Relaxed surfaces of Ba3Sn2O7 (I4/mmm)

Miller indices refer to the conventional cell with roughly a = 4.1 Å, c = 21.5 Å. A slab's termination, or an adsorbate's site, needn't be the most stable one. Unless it was free, the lattice is the bulk crystal's, which may come from another functional.

A (001) slab with CO added as an adsorbate (Ba6CO15Sn4), relaxed in r2SCAN+rVV10 with the first 14 atoms held:
26
Lattice="4.1327 4.1327 0 -4.1327 4.1327 0 0 0 24.0513" pbc="T T F"
O 0 0 6.667
O 0 4.133 6.667
Ba -2.066 2.066 6.796
Ba 2.066 2.066 6.796
Sn 0 0 8.701
O 0 2.066 8.725
O -2.066 4.133 8.725
Sn 0 4.133 8.701
O 2.066 4.133 8.725
O 0 6.199 8.725
O 0 0 10.776
Ba -2.066 2.066 10.776
Ba 2.066 2.066 10.776
O 0 4.133 10.776
Sn 0 0 12.836
O 0 2.063 12.835
O -2.07 4.132 12.834
O 2.07 4.142 12.823
O 0.007 6.204 12.823
Sn 0.001 4.134 12.854
Ba -2.067 6.197 14.802
Ba 2.061 6.196 14.761
O 0.007 4.14 14.878
O 4.111 4.11 14.882
C 0.462 0.532 17.057
O 3.871 4.008 17.642

A (001) slab with CO added as an adsorbate (Ba6CO15Sn4), relaxed in r2SCAN+rVV10 with the first 14 atoms held:
26
Lattice="4.1327 4.1327 0 -4.1327 4.1327 0 0 0 24.0513" pbc="T T F"
O 0 0 6.667
O 0 4.133 6.667
Ba -2.066 2.066 6.796
Ba 2.066 2.066 6.796
Sn 0 0 8.701
O 0 2.066 8.725
O -2.066 4.133 8.725
Sn 0 4.133 8.701
O 2.066 4.133 8.725
O 0 6.199 8.725
O 0 0 10.776
Ba -2.066 2.066 10.776
Ba 2.066 2.066 10.776
O 0 4.133 10.776
O 2.08 4.132 12.779
Sn 4.126 4.133 12.788
O -0.007 2.044 12.877
O -2.087 4.133 12.894
Sn 0.009 4.133 12.88
O -0.006 6.222 12.877
Ba 2.058 2.065 14.923
O 0.066 4.134 14.877
O 3.942 4.134 14.904
Ba 2.058 6.199 14.926
C 4.084 4.141 16.35
O -3.001 4.134 16.698
